Relaxed crystal structures

Co11Ga24P (I4/mmm), relaxed in r2SCAN:
{"group": "I4/mmm", "cell": {"a": 8.177, "c": 15.983}, "sites": [["Co", "2a", 0, 0, 0], ["Co", "4c", 0, 0.5, 0], ["Co", "4e", 0, 0, 0.1643], ["Co", "4e", 0, 0, 0.3354], ["Co", "8g", 0, 0.5, 0.1701], ["Ga", "16n", 0, 0.2472, 0.248], ["Ga", "16n", 0, 0.25, 0.0826], ["Ga", "16n", 0, 0.2578, 0.4125], ["P", "2b", 0, 0, 0.5]]}

LiCo11Ga24 (I4/mmm), relaxed in r2SCAN:
{"group": "I4/mmm", "cell": {"a": 8.197, "c": 15.758}, "sites": [["Li", "2a", 0, 0, 0], ["Co", "2b", 0, 0, 0.5], ["Co", "4c", 0, 0.5, 0], ["Co", "4e", 0, 0, 0.1613], ["Co", "4e", 0, 0, 0.3328], ["Co", "8g", 0, 0.5, 0.168], ["Ga", "16n", 0, 0.2487, 0.2502], ["Ga", "16n", 0, 0.2496, 0.4165], ["Ga", "16n", 0, 0.2545, 0.085]]}

Co11AuGa24 (I4/mmm), relaxed in r2SCAN:
{"group": "I4/mmm", "cell": {"a": 8.247, "c": 15.896}, "sites": [["Co", "2a", 0, 0, 0], ["Co", "4c", 0, 0.5, 0], ["Co", "4e", 0, 0, 0.1666], ["Co", "4e", 0, 0, 0.3345], ["Co", "8g", 0, 0.5, 0.1696], ["Au", "2b", 0, 0, 0.5], ["Ga", "16n", 0, 0.248, 0.2484], ["Ga", "16n", 0, 0.2491, 0.0829], ["Ga", "16n", 0, 0.2623, 0.4114]]}

Co11RhGa24 (I4/mmm), relaxed in r2SCAN:
{"group": "I4/mmm", "cell": {"a": 8.205, "c": 15.852}, "sites": [["Co", "2a", 0, 0, 0], ["Co", "4c", 0, 0.5, 0], ["Co", "4e", 0, 0, 0.1656], ["Co", "4e", 0, 0, 0.3301], ["Co", "8g", 0, 0.5, 0.1675], ["Rh", "2b", 0, 0, 0.5], ["Ga", "16n", 0, 0.2499, 0.0829], ["Ga", "16n", 0, 0.2498, 0.2488], ["Ga", "16n", 0, 0.2547, 0.4137]]}

Co11PdGa24 (I4/mmm), relaxed in r2SCAN:
{"group": "I4/mmm", "cell": {"a": 8.212, "c": 15.882}, "sites": [["Co", "2a", 0, 0, 0], ["Co", "4c", 0, 0.5, 0], ["Co", "4e", 0, 0, 0.1662], ["Co", "4e", 0, 0, 0.3324], ["Co", "8g", 0, 0.5, 0.1684], ["Pd", "2b", 0, 0, 0.5], ["Ga", "16n", 0, 0.2491, 0.2487], ["Ga", "16n", 0, 0.2496, 0.0829], ["Ga", "16n", 0, 0.2575, 0.413]]}

Co11ZnGa24 (I4/mmm), relaxed in r2SCAN:
{"group": "I4/mmm", "cell": {"a": 8.246, "c": 15.731}, "sites": [["Co", "2a", 0, 0, 0], ["Co", "4c", 0, 0.5, 0], ["Co", "4e", 0, 0, 0.1684], ["Co", "4e", 0, 0, 0.3426], ["Co", "8g", 0, 0.5, 0.169], ["Zn", "2b", 0, 0, 0.5], ["Ga", "16n", 0, 0.2477, 0.25], ["Ga", "16n", 0, 0.2488, 0.0836], ["Ga", "16n", 0, 0.2607, 0.4138]]}

Co11Ga24Al (I4/mmm), relaxed in r2SCAN:
{"group": "I4/mmm", "cell": {"a": 8.246, "c": 15.818}, "sites": [["Co", "2a", 0, 0, 0], ["Co", "4c", 0, 0.5, 0], ["Co", "4e", 0, 0, 0.1675], ["Co", "4e", 0, 0, 0.3449], ["Co", "8g", 0, 0.5, 0.1694], ["Ga", "16n", 0, 0.247, 0.2503], ["Ga", "16n", 0, 0.249, 0.0838], ["Ga", "16n", 0, 0.2623, 0.4138], ["Al", "2b", 0, 0, 0.5]]}
